Relaxed structures from a DFT study of interstitial H in amorphous In-Ga oxide (In:Ga = 3:1)

They can include metastable forms and reference structures, such as a clean host or a free molecule. Learned potentials proposed many of the starting structures, and made any amorphous part.

A periodic cell (Ga18HIn54O108, charge -1), relaxed in r2SCAN:
181
Lattice="13.3473 0 0 0 13.3473 0 0 0 13.3473" pbc="T T T"
In 10.17 4.414 0.01
In 8.496 12.13 0.117
O 10.257 0.206 0.312
O 3.654 4.844 0.295
In 7.977 7.014 0.297
Ga 5.537 5.148 0.523
O 7.314 0.577 0.599
O 4.348 0.63 0.798
O 1.879 1.624 0.833
In 3.774 2.695 0.82
O 5.815 3.368 0.925
In 10.398 9.801 0.913
In 0.277 10.943 0.859
In 1.914 5.822 1.159
In 3.066 9.081 1.242
O 6.905 11.12 1.244
O 9.451 5.98 1.301
O 11.581 3.883 1.433
O 0.034 6.846 1.359
In 0.088 2.539 1.53
O 6.341 6.435 1.566
In 2.584 13.119 1.625
O 8.91 8.581 1.774
In 7.44 2.33 1.904
O 9.526 11.565 1.919
O 5.065 9.271 2.019
O 3.263 11.142 1.982
O 1.254 9.442 2.229
O 11.982 10.081 2.216
Ga 10.408 13.297 2.224
O 3.131 7.15 2.271
O 11.853 1.297 2.397
O 1.037 4.39 2.444
O 0.768 12.259 2.482
O 9.107 1.163 2.82
In 12.463 5.337 2.816
Ga 9.591 7.119 2.771
O 3.642 3.014 2.938
In 8.037 10.312 2.916
O 8.46 3.817 3.05
In 12.983 8.298 2.97
In 5.103 11.292 2.994
In 5.561 7.527 3.144
In 10.382 2.772 3.238
O 11.324 7.073 3.236
O 1.036 1.839 3.407
O 3.923 13.273 3.475
O 6.332 1.641 3.612
O 11.351 12.49 3.729
Ga 4.519 1.668 3.751
In 1.849 10.845 3.765
In 13.141 0.303 3.871
O 6.866 11.777 3.913
Ga 7.617 5.121 4.035
O 6.887 8.929 3.994
Ga 11.441 10.701 4.022
O 11.867 3.842 4.145
O 5.838 5.587 4.125
In 1.982 3.461 4.248
O 8.486 6.753 4.154
O 0.422 6.628 4.256
In 2.462 7.064 4.251
O 9.71 9.995 4.285
O 12.899 9.71 4.639
O 3.854 10.914 4.749
In 7.115 0.214 4.934
O 4.332 7.72 4.956
O 2.073 9.075 5.045
O 1.475 12.504 5.107
O 2.852 5.207 5.163
O 3.82 1.738 5.539
O 10.086 2.183 5.56
In 3.567 12.874 5.647
In 7.62 8.149 5.738
O 12.487 0.852 5.832
O 7.966 4.607 5.76
Ga 3.982 9.386 5.79
Ga 9.336 10.966 5.806
O 8.768 12.704 5.884
In 4.815 5.679 5.965
In 11.988 3.1 6.135
O 0.721 3.59 6.07
Ga 8.568 2.976 6.175
In 0.263 5.761 6.241
Ga 0.587 9.229 6.161
O 11.071 11.315 6.263
O 5.565 12.881 6.325
O 7.173 1.784 6.446
O 11.576 5.305 6.484
O 5.745 9.549 6.531
In 10.632 0.18 6.564
O 6.403 6.867 6.906
O 8.296 9.956 6.903
In 0.473 12.727 6.916
O 0.488 7.69 7.097
In 4.994 2.189 7.182
O 9.101 7.162 7.207
O 0.417 10.618 7.325
O 5.43 4.22 7.434
In 6.497 11.313 7.433
O 3.336 9.342 7.566
In 7.874 5.488 7.704
Ga 10.871 6.543 7.661
O 3.898 6.51 7.81
O 2.708 12.41 7.758
O 0.987 1.101 8.039
O 8.708 3.486 7.98
O 11.2 8.524 8.036
O 1.052 5.214 8.121
In 5.204 8.305 8.193
In 11.825 10.624 8.173
O 12.1 12.743 8.201
O 11.926 2.725 8.29
In 1.318 3.191 8.261
O 9.717 0.827 8.388
In 7.768 1.487 8.563
O 3.232 2.241 8.631
H 12.285 6.307 8.592
In 9.06 8.88 8.636
Ga 3.249 10.821 8.661
Ga 2.333 6.316 8.768
O 5.771 1.372 8.922
O 7.466 12.537 8.918
O 5.051 11.127 8.994
Ga 2.46 0.434 9.07
O 10.086 5.548 9.182
In 13.009 7.893 9.205
O 7.039 8.822 9.188
In 5 5.244 9.292
In 10.329 3.431 9.433
O 10.068 10.711 9.419
In 12.656 0.994 9.459
O 7.081 5.829 9.639
O 1.631 7.63 9.792
In 9.516 12.645 9.829
O 3.006 4.985 9.935
O 12.716 9.897 10.112
O 4.679 7.553 10.188
O 0.538 2.646 10.323
O 2.508 10.356 10.263
In 5.746 12.641 10.27
O 8.505 2.685 10.425
O 0.977 13.159 10.382
O 3.658 0.173 10.465
In 4.531 2.144 10.521
O 9.631 8.141 10.526
O 11.154 0.368 10.793
O 5.557 3.887 10.757
Ga 10.435 6.498 10.764
In 6.697 7.61 10.837
O 12.241 6.851 11.021
In 2.901 8.442 11.216
In 10.88 9.733 11.243
In 7.532 4.416 11.274
In 0.858 11.165 11.267
O 11.174 3.727 11.475
O 8.38 12.949 11.503
O 6.052 1.074 11.614
Ga 12.888 3.192 11.789
In 2.386 4.632 11.821
O 9.225 5.728 11.95
O 3.082 2.583 12.005
In 1.704 0.896 12.124
In 8.187 1.514 12.16
O 5.681 11.774 12.234
O 6.518 5.86 12.418
Ga 11.687 0.069 12.531
O 1.924 6.721 12.495
O 7.216 8.594 12.543
O 9.54 10.586 12.556
O 12.412 11.681 12.59
In 13.293 7.613 12.696
O 1.099 9.476 12.713
O 12.923 1.509 12.752
O 4.061 8.974 12.803
O 0.647 4.16 12.901
O 11.546 8.694 12.96
Ga 5.699 0.044 13.141
O 1.705 12.316 13.066
O 8.435 3.237 13.269
In 5.825 9.929 13.308

A periodic cell (Ga18HIn54O108, charge -1), relaxed in HSE06:
181
Lattice="13.3473 0 0 0 13.3473 0 0 0 13.3473" pbc="T T T"
In 10.152 4.403 0.005
In 8.534 12.14 0.121
O 10.304 0.179 0.323
O 3.644 4.824 0.31
In 7.944 7 0.296
Ga 5.531 5.132 0.535
O 7.313 0.572 0.599
O 4.349 0.627 0.797
In 3.77 2.684 0.847
O 1.877 1.622 0.866
In 10.392 9.787 0.889
In 0.302 10.949 0.853
O 5.804 3.36 0.957
In 1.904 5.838 1.149
O 6.967 11.082 1.192
O 9.418 5.974 1.282
O 0.036 6.855 1.349
In 3.09 9.079 1.281
O 11.578 3.897 1.421
In 0.083 2.543 1.542
O 6.304 6.453 1.553
In 2.605 13.104 1.624
O 8.919 8.577 1.766
In 7.439 2.314 1.92
O 9.552 11.553 1.917
O 5.083 9.276 2.043
O 3.273 11.133 2.007
O 1.259 9.454 2.224
O 11.991 10.062 2.171
Ga 10.432 13.302 2.22
O 3.1 7.155 2.273
O 11.867 1.313 2.409
O 1.028 4.404 2.426
O 0.788 12.263 2.482
O 9.135 1.179 2.788
In 12.457 5.335 2.81
Ga 9.589 7.11 2.753
In 8.044 10.318 2.897
O 3.633 2.984 2.965
In 12.993 8.291 2.956
In 5.087 11.271 3.035
O 8.449 3.805 3.063
In 10.378 2.778 3.238
O 11.329 7.07 3.188
In 5.597 7.537 3.163
O 0.999 1.883 3.433
O 3.915 13.258 3.487
O 6.333 1.607 3.622
O 11.388 12.481 3.699
Ga 4.521 1.643 3.772
In 1.848 10.852 3.768
In 13.153 0.31 3.873
Ga 11.433 10.69 3.935
O 6.86 11.788 3.856
O 6.922 8.928 4.002
O 11.828 3.869 4.147
Ga 7.638 5.119 4.058
O 5.865 5.613 4.138
O 8.505 6.748 4.15
In 1.965 3.497 4.229
In 2.454 7.069 4.249
O 0.422 6.623 4.261
O 9.715 10.024 4.276
O 12.862 9.697 4.613
O 3.841 10.9 4.767
O 4.32 7.725 4.945
In 7.092 0.184 4.956
O 2.049 9.078 5.035
O 2.87 5.214 5.135
O 1.478 12.502 5.113
O 3.859 1.68 5.569
O 10.084 2.192 5.58
In 3.57 12.853 5.666
O 12.474 0.843 5.825
O 7.976 4.598 5.778
In 7.623 8.151 5.75
Ga 3.972 9.375 5.804
Ga 9.344 10.976 5.804
O 8.78 12.715 5.837
In 4.816 5.696 5.956
In 11.977 3.112 6.13
O 0.703 3.61 6.066
Ga 0.551 9.235 6.137
Ga 8.56 2.964 6.199
In 0.256 5.777 6.262
O 11.043 11.348 6.32
O 5.578 12.806 6.32
O 7.169 1.769 6.459
O 11.586 5.319 6.505
O 5.738 9.53 6.546
In 10.627 0.183 6.577
O 6.412 6.86 6.897
O 8.296 9.96 6.895
In 0.463 12.736 6.908
O 0.459 7.706 7.087
In 4.993 2.194 7.196
O 9.103 7.171 7.211
O 0.387 10.628 7.291
O 5.39 4.215 7.396
In 6.492 11.28 7.466
O 3.335 9.338 7.57
In 7.892 5.504 7.701
Ga 10.881 6.565 7.668
O 3.927 6.507 7.838
O 2.706 12.407 7.764
O 0.992 1.106 8.03
O 8.686 3.489 8
O 11.198 8.527 8.047
O 1.126 5.215 8.097
In 1.324 3.191 8.244
In 5.202 8.299 8.203
In 11.822 10.642 8.182
O 12.127 12.754 8.214
O 11.865 2.702 8.273
O 9.678 0.776 8.385
In 7.76 1.475 8.571
O 3.225 2.251 8.645
H 12.309 6.313 8.607
In 9.064 8.888 8.635
Ga 3.241 10.816 8.663
Ga 2.361 6.326 8.806
O 5.774 1.391 8.917
O 5.04 11.097 9.005
O 7.436 12.517 8.953
Ga 2.457 0.438 9.072
O 10.098 5.556 9.178
In 13.017 7.906 9.204
O 7.049 8.796 9.178
In 5.006 5.187 9.257
In 10.321 3.448 9.439
O 10.063 10.716 9.421
In 12.66 1.008 9.45
O 7.05 5.829 9.624
O 1.633 7.644 9.799
In 9.508 12.637 9.851
O 3.043 5.022 9.98
O 12.708 9.908 10.102
O 4.66 7.634 10.203
O 0.498 2.682 10.272
O 2.484 10.368 10.261
In 5.718 12.613 10.277
O 3.69 0.158 10.426
O 8.502 2.696 10.434
O 1.002 13.195 10.403
In 4.53 2.122 10.531
O 9.642 8.14 10.512
O 5.574 3.855 10.724
O 11.173 0.356 10.78
Ga 10.441 6.502 10.764
In 6.663 7.608 10.825
O 12.242 6.871 11.021
In 2.892 8.473 11.234
In 10.879 9.715 11.227
In 7.531 4.428 11.251
In 0.851 11.181 11.264
O 11.172 3.73 11.474
O 8.412 12.977 11.528
O 6.045 1.054 11.615
Ga 12.891 3.207 11.769
In 2.405 4.627 11.838
O 9.225 5.713 11.932
O 3.075 2.561 12.01
In 1.689 0.899 12.165
In 8.139 1.529 12.155
O 5.667 11.769 12.236
O 6.513 5.827 12.424
Ga 11.705 0.074 12.515
O 1.923 6.727 12.504
O 7.183 8.561 12.535
O 9.576 10.606 12.539
O 12.466 11.709 12.589
O 12.938 1.524 12.734
In 13.294 7.626 12.692
O 1.076 9.49 12.69
O 4.038 9.013 12.83
O 0.66 4.162 12.87
O 11.543 8.693 12.942
Ga 5.703 0.03 13.149
O 1.735 12.323 13.079
O 8.433 3.221 13.28
In 5.828 9.928 13.302

A periodic cell (Ga18HIn54O108, charge -1), relaxed in r2SCAN:
181
Lattice="13.3473 0 0 0 13.3473 0 0 0 13.3473" pbc="T T T"
In 8.491 12.101 0.086
O 10.219 0.292 0.266
O 3.619 4.814 0.256
In 7.935 7.012 0.313
Ga 5.5 5.11 0.448
O 7.345 0.565 0.595
O 4.365 0.635 0.791
In 3.754 2.682 0.834
O 1.885 1.585 0.892
O 5.793 3.344 0.894
In 10.419 9.794 0.89
In 0.296 10.952 0.902
In 1.843 5.778 1.122
O 9.491 6.03 1.209
In 3.045 9.054 1.22
O 6.959 11.059 1.212
O 13.31 6.839 1.349
O 11.55 3.88 1.458
O 6.262 6.392 1.496
In 0.095 2.535 1.562
In 2.672 13.074 1.675
O 8.915 8.629 1.778
In 7.428 2.314 1.874
O 5.059 9.138 1.921
O 9.591 11.608 1.852
O 3.338 11.087 2.076
O 3.04 7.118 2.192
O 11.981 10.084 2.219
Ga 10.412 13.327 2.204
O 1.249 9.43 2.266
O 11.855 1.301 2.394
O 0.995 4.399 2.47
O 0.814 12.257 2.507
Ga 9.515 7.109 2.745
O 9.106 1.163 2.838
In 12.416 5.35 2.827
O 3.62 3.066 2.946
In 8.104 10.399 2.895
O 8.45 3.81 2.977
In 12.923 8.291 2.968
In 5.202 10.988 3.11
In 10.379 2.781 3.239
In 5.723 7.476 3.151
O 11.228 7.06 3.289
O 3.866 0 3.516
O 0.997 1.877 3.454
O 6.321 1.723 3.618
O 8.015 6.778 3.705
O 11.382 12.519 3.728
Ga 4.508 1.719 3.761
In 1.882 10.837 3.786
O 6.895 11.895 3.833
In 13.164 0.297 3.885
O 6.666 9.209 3.939
Ga 7.49 5.038 3.956
Ga 11.456 10.738 4.036
O 5.695 5.456 4.12
O 11.836 3.876 4.184
O 0.393 6.676 4.245
In 2.448 7.113 4.163
In 1.98 3.477 4.267
O 9.703 10.173 4.256
O 12.862 9.68 4.658
O 3.865 10.916 4.811
In 7.146 0.283 4.906
O 4.333 7.742 4.892
O 2.066 9.069 5.084
O 1.478 12.489 5.13
O 2.711 5.297 5.223
H 9.146 8.267 5.508
O 3.82 1.824 5.556
O 10.122 2.2 5.569
In 3.576 12.918 5.629
O 8.09 4.671 5.659
In 7.445 8.393 5.729
Ga 3.963 9.366 5.818
O 12.515 0.845 5.852
Ga 9.31 10.995 5.85
O 8.799 12.763 5.858
In 4.725 5.73 5.955
O 0.752 3.578 6.111
Ga 8.626 3.033 6.175
In 12.023 3.096 6.151
In 0.373 5.749 6.211
Ga 0.553 9.194 6.163
O 11.067 11.285 6.293
O 5.575 12.957 6.314
O 7.212 1.857 6.435
In 10.654 0.191 6.56
O 11.689 5.354 6.556
O 5.738 9.589 6.554
O 6.318 6.947 6.834
In 0.496 12.712 6.942
O 0.495 7.663 7.146
O 8.261 10.195 7.102
In 5.02 2.245 7.179
O 0.406 10.575 7.342
O 5.515 4.299 7.433
In 6.483 11.408 7.448
In 7.643 5.441 7.599
Ga 10.771 6.483 7.623
O 9.023 6.996 7.58
O 3.354 9.333 7.604
O 3.848 6.484 7.814
O 2.714 12.407 7.761
O 8.755 3.57 7.976
O 1.003 1.09 8.069
O 11.299 8.297 8.113
O 0.907 5.236 8.211
In 5.187 8.305 8.226
In 11.823 10.621 8.18
O 12.122 12.726 8.213
O 11.97 2.687 8.291
In 1.28 3.199 8.318
O 9.746 0.829 8.386
In 7.803 1.524 8.556
O 3.234 2.268 8.636
In 8.993 8.845 8.652
Ga 3.266 10.838 8.682
Ga 2.292 6.265 8.764
O 5.805 1.487 8.914
O 7.461 12.628 8.936
O 5.067 11.147 9.008
Ga 2.494 0.449 9.071
O 10.642 5.496 9.23
In 13.097 7.978 9.207
O 6.985 8.81 9.234
In 4.968 5.253 9.345
In 10.386 3.422 9.445
O 10.074 10.66 9.395
In 12.681 0.964 9.484
O 7.073 5.777 9.626
O 1.674 7.623 9.778
In 9.521 12.621 9.799
O 2.961 4.924 9.91
O 12.724 9.943 10.115
O 4.681 7.464 10.201
O 2.504 10.336 10.263
In 5.783 12.646 10.306
O 3.713 0.156 10.433
O 0.538 2.646 10.353
O 8.548 2.656 10.408
O 1.013 13.157 10.422
In 4.548 2.135 10.537
O 9.619 8.117 10.532
O 11.167 0.32 10.79
O 5.513 3.906 10.824
Ga 10.504 6.515 10.752
In 6.722 7.54 10.843
O 12.325 6.943 10.922
In 2.924 8.412 11.204
In 10.88 9.698 11.222
In 7.542 4.364 11.26
In 0.887 11.168 11.306
O 11.177 3.632 11.525
O 8.388 12.916 11.48
O 6.094 1.08 11.613
Ga 12.894 3.147 11.832
In 2.367 4.58 11.808
O 9.274 5.669 11.851
O 3.065 2.537 12.012
In 1.712 0.858 12.189
In 8.299 1.478 12.171
O 5.705 11.779 12.254
O 6.555 5.837 12.391
Ga 11.682 0.059 12.541
O 1.899 6.695 12.469
O 7.216 8.578 12.527
O 9.581 10.59 12.527
O 12.437 11.691 12.643
In 13.304 7.63 12.689
O 1.093 9.477 12.747
O 12.947 1.47 12.777
O 4.034 9.017 12.767
O 0.649 4.134 12.944
O 11.521 8.64 12.934
Ga 5.726 0.061 13.146
O 1.765 12.273 13.106
O 8.416 3.244 13.229
In 10.165 4.408 13.341
In 5.822 9.908 13.297

A periodic cell (Ga18HIn54O108, charge -1), relaxed in HSE06:
181
Lattice="13.3473 0 0 0 13.3473 0 0 0 13.3473" pbc="T T T"
In 8.556 12.133 0.1
O 10.294 0.24 0.301
O 3.614 4.797 0.269
In 7.897 7.005 0.318
Ga 5.501 5.089 0.449
O 7.343 0.567 0.593
O 4.369 0.634 0.81
O 1.891 1.586 0.917
In 3.754 2.674 0.863
O 5.787 3.333 0.922
In 10.419 9.783 0.865
In 0.323 10.955 0.903
In 1.84 5.797 1.114
O 9.47 6.029 1.16
In 3.067 9.056 1.248
O 7.032 11.033 1.151
O 13.316 6.845 1.339
O 11.538 3.886 1.439
O 6.223 6.404 1.479
In 0.095 2.531 1.567
In 2.694 13.061 1.687
O 8.929 8.629 1.764
In 7.426 2.289 1.897
O 5.081 9.131 1.923
O 9.619 11.589 1.867
O 3.361 11.076 2.111
O 3.01 7.13 2.201
O 11.992 10.056 2.182
Ga 10.452 13.323 2.209
O 1.26 9.442 2.267
O 11.881 1.317 2.414
O 0.987 4.407 2.443
O 0.838 12.255 2.511
Ga 9.527 7.097 2.701
O 9.143 1.176 2.797
In 12.41 5.341 2.807
In 8.113 10.403 2.876
O 3.619 3.053 2.977
O 8.434 3.791 2.985
In 12.939 8.279 2.956
In 10.382 2.787 3.223
O 11.24 7.048 3.239
In 5.751 7.47 3.159
In 5.204 10.928 3.158
O 3.829 0.007 3.542
O 0.978 1.91 3.472
O 6.317 1.679 3.628
O 8.031 6.763 3.656
O 11.432 12.498 3.695
Ga 4.504 1.705 3.79
In 1.891 10.844 3.79
O 6.881 11.9 3.77
In 13.185 0.303 3.889
O 6.67 9.213 3.936
Ga 7.505 5.041 3.964
Ga 11.444 10.716 3.959
O 5.715 5.49 4.136
In 1.96 3.515 4.241
O 11.802 3.898 4.177
O 0.4 6.667 4.246
In 2.443 7.118 4.171
O 9.699 10.181 4.263
O 12.813 9.649 4.643
O 3.857 10.903 4.829
In 7.111 0.242 4.93
O 4.319 7.753 4.892
O 2.039 9.075 5.083
O 1.483 12.483 5.141
O 2.73 5.299 5.203
H 9.088 8.252 5.508
O 3.87 1.772 5.599
O 10.119 2.211 5.584
In 3.584 12.903 5.647
O 8.075 4.659 5.667
O 12.502 0.835 5.841
In 7.407 8.429 5.752
Ga 3.939 9.357 5.837
O 8.808 12.775 5.809
Ga 9.315 11.009 5.852
In 4.723 5.749 5.957
In 12.012 3.106 6.139
O 0.733 3.597 6.093
Ga 0.51 9.193 6.146
Ga 8.615 3.023 6.189
In 0.36 5.76 6.221
O 11.039 11.323 6.345
O 5.59 12.872 6.311
O 7.206 1.843 6.448
In 10.647 0.199 6.569
O 11.695 5.364 6.565
O 5.722 9.583 6.572
O 6.314 6.95 6.839
In 0.488 12.716 6.935
O 0.475 7.67 7.144
O 8.256 10.212 7.104
In 5.022 2.28 7.202
O 0.372 10.578 7.316
O 5.495 4.316 7.422
In 6.479 11.383 7.499
In 7.652 5.461 7.59
Ga 10.785 6.496 7.634
O 9.036 6.999 7.597
O 3.352 9.328 7.617
O 3.86 6.485 7.834
O 2.711 12.403 7.773
O 8.742 3.58 7.981
O 1.008 1.093 8.059
O 11.308 8.302 8.122
O 0.972 5.222 8.184
In 5.179 8.299 8.237
In 11.816 10.655 8.196
O 12.152 12.742 8.221
O 11.91 2.659 8.268
In 1.287 3.191 8.293
O 9.705 0.77 8.381
In 7.794 1.511 8.557
O 3.225 2.281 8.65
In 8.994 8.849 8.651
Ga 3.254 10.833 8.689
Ga 2.308 6.274 8.795
O 5.808 1.516 8.913
O 5.052 11.117 9.029
O 7.423 12.617 8.99
Ga 2.487 0.454 9.075
O 10.665 5.498 9.228
In 13.107 8.016 9.208
O 6.988 8.797 9.226
In 4.972 5.238 9.337
In 10.38 3.439 9.443
O 10.066 10.669 9.401
In 12.686 0.977 9.477
O 7.05 5.792 9.612
O 1.672 7.634 9.79
In 9.512 12.617 9.831
O 2.988 4.961 9.956
O 12.717 9.964 10.11
O 4.672 7.5 10.21
O 0.502 2.671 10.303
O 2.484 10.338 10.267
In 5.741 12.619 10.324
O 3.737 0.158 10.401
O 8.534 2.667 10.392
O 1.04 13.186 10.441
In 4.545 2.131 10.541
O 9.63 8.119 10.518
Ga 10.517 6.522 10.741
O 11.196 0.294 10.779
O 5.535 3.888 10.797
In 6.699 7.545 10.834
O 12.332 6.972 10.913
In 7.552 4.39 11.228
In 2.917 8.428 11.223
In 10.883 9.683 11.207
In 0.891 11.185 11.313
O 11.179 3.623 11.515
O 8.42 12.954 11.515
O 6.064 1.058 11.627
Ga 12.899 3.153 11.81
In 2.381 4.572 11.825
O 9.287 5.646 11.811
O 3.064 2.519 12.018
In 8.179 1.511 12.138
In 1.712 0.856 12.226
O 5.669 11.773 12.264
O 6.553 5.817 12.39
Ga 11.71 0.057 12.527
O 1.898 6.701 12.479
O 7.191 8.554 12.52
O 9.635 10.629 12.513
O 12.506 11.714 12.644
In 13.306 7.643 12.684
O 1.081 9.487 12.736
O 12.968 1.481 12.762
O 4.019 9.049 12.786
O 0.656 4.136 12.911
O 11.519 8.637 12.915
O 1.804 12.279 13.124
Ga 5.724 0.035 13.171
O 8.403 3.241 13.21
In 10.149 4.39 13.315
In 5.83 9.91 13.296

A periodic cell (Ga18HIn54O108, charge -1), relaxed in r2SCAN:
181
Lattice="13.3473 0 0 0 13.3473 0 0 0 13.3473" pbc="T T T"
In 10.157 4.415 0.032
In 8.501 12.115 0.112
O 10.265 0.19 0.299
O 3.648 4.836 0.291
In 7.976 7.007 0.294
Ga 5.526 5.142 0.518
O 7.314 0.569 0.6
O 4.344 0.623 0.779
O 1.88 1.613 0.833
In 3.773 2.689 0.811
In 0.279 10.939 0.837
O 5.813 3.363 0.916
In 10.401 9.775 0.888
In 1.923 5.821 1.17
In 3.061 9.084 1.223
O 6.902 11.116 1.235
O 9.433 5.977 1.328
O 0.041 6.852 1.373
In 0.106 2.565 1.526
O 11.574 3.9 1.46
O 6.337 6.427 1.559
In 2.588 13.114 1.612
O 8.91 8.584 1.779
In 7.449 2.345 1.897
O 9.536 11.555 1.908
O 5.059 9.272 1.987
O 3.271 11.144 1.973
O 1.251 9.451 2.217
O 11.98 10.081 2.194
Ga 10.414 13.316 2.202
O 3.142 7.16 2.274
O 11.861 1.325 2.384
O 1.045 4.404 2.464
O 0.766 12.26 2.463
O 9.12 1.183 2.807
In 12.465 5.348 2.825
Ga 9.582 7.126 2.786
O 3.644 3.029 2.926
In 8.049 10.322 2.911
In 12.976 8.308 2.975
In 5.118 11.286 2.979
O 8.461 3.831 3.059
In 5.533 7.528 3.119
In 10.395 2.793 3.247
O 11.315 7.084 3.249
O 1.038 1.862 3.41
O 3.933 13.283 3.46
O 6.334 1.656 3.597
Ga 4.522 1.681 3.733
In 1.864 10.863 3.744
O 11.361 12.509 3.684
In 13.145 0.318 3.844
O 6.875 11.788 3.904
Ga 7.616 5.14 4.037
O 6.853 8.95 3.959
Ga 11.431 10.727 3.993
O 5.836 5.609 4.128
O 11.856 3.881 4.186
O 8.478 6.783 4.183
In 2.447 7.084 4.248
In 1.999 3.466 4.261
O 0.413 6.635 4.25
O 9.71 10.018 4.315
O 12.833 9.689 4.661
O 3.861 10.924 4.734
In 7.106 0.232 4.921
O 4.318 7.736 4.949
O 2.051 9.102 5.029
O 1.482 12.532 5.076
O 2.844 5.23 5.168
O 3.814 1.764 5.521
O 10.086 2.192 5.573
In 3.566 12.892 5.623
In 7.556 8.189 5.72
O 12.494 0.885 5.807
O 7.967 4.614 5.756
Ga 3.967 9.399 5.78
Ga 9.337 11.019 5.824
O 8.729 12.739 5.924
In 4.801 5.705 5.961
O 0.759 3.615 6.107
Ga 8.562 2.984 6.181
In 12.02 3.087 6.156
In 0.276 5.765 6.229
Ga 0.58 9.264 6.169
O 11.069 11.435 6.242
O 5.556 12.897 6.305
O 7.149 1.804 6.434
H 10.969 8.903 6.514
O 5.728 9.555 6.529
In 10.625 0.23 6.573
O 11.631 5.238 6.62
O 6.393 6.896 6.907
O 8.264 9.972 6.873
In 0.486 12.797 6.885
O 0.455 7.699 7.065
In 4.976 2.22 7.173
O 9.146 7.096 7.339
O 0.444 10.69 7.289
O 5.443 4.249 7.429
In 6.479 11.338 7.408
O 11.029 8.906 7.48
O 3.315 9.352 7.551
In 7.821 5.472 7.696
O 2.72 12.443 7.737
Ga 10.879 6.393 7.822
O 3.865 6.51 7.806
O 1.003 1.144 8.043
O 8.679 3.483 7.988
O 0.923 5.286 8.204
In 5.178 8.324 8.202
In 11.881 10.733 8.198
O 12.117 12.813 8.187
O 11.931 2.688 8.307
In 1.309 3.25 8.313
O 9.699 0.865 8.414
In 7.728 1.478 8.546
O 3.233 2.284 8.634
In 9.014 8.899 8.61
Ga 3.226 10.84 8.637
Ga 2.305 6.334 8.78
O 5.736 1.365 8.904
O 7.449 12.542 8.914
O 5.036 11.124 8.972
Ga 2.471 0.462 9.05
In 12.916 7.66 9.177
O 7.017 8.81 9.223
In 4.963 5.239 9.293
O 10.182 5.397 9.295
O 10.066 10.721 9.398
In 12.686 1.008 9.485
In 10.302 3.29 9.459
O 7.056 5.829 9.64
O 1.569 7.636 9.793
In 9.494 12.648 9.825
O 2.959 4.963 9.916
O 12.695 9.832 10.037
O 4.622 7.542 10.174
O 2.503 10.369 10.245
In 5.721 12.63 10.263
O 0.539 2.678 10.352
O 8.451 2.662 10.429
O 9.857 8.122 10.359
O 0.976 13.156 10.371
O 3.646 0.178 10.456
In 4.529 2.144 10.525
O 11.15 0.356 10.778
O 5.541 3.894 10.758
Ga 10.482 6.443 10.81
In 6.613 7.582 10.858
O 12.302 6.621 11.093
In 2.842 8.451 11.216
In 10.91 9.768 11.225
In 0.84 11.147 11.231
In 7.526 4.422 11.264
O 11.124 3.637 11.536
O 8.378 12.943 11.509
O 6.045 1.06 11.607
Ga 12.862 3.182 11.821
In 2.353 4.615 11.822
O 3.073 2.578 12.004
O 9.202 5.765 11.978
In 1.702 0.883 12.122
In 8.173 1.509 12.168
O 5.67 11.764 12.224
O 6.497 5.86 12.41
Ga 11.689 0.052 12.512
O 1.923 6.693 12.498
O 7.223 8.586 12.525
O 9.528 10.559 12.538
O 12.397 11.643 12.546
O 12.933 1.472 12.739
In 13.286 7.573 12.696
O 1.089 9.45 12.678
O 4.053 8.966 12.779
O 11.526 8.649 12.916
O 0.636 4.117 12.95
Ga 5.703 0.031 13.138
O 1.691 12.294 13.052
O 8.421 3.239 13.275
In 5.825 9.921 13.294
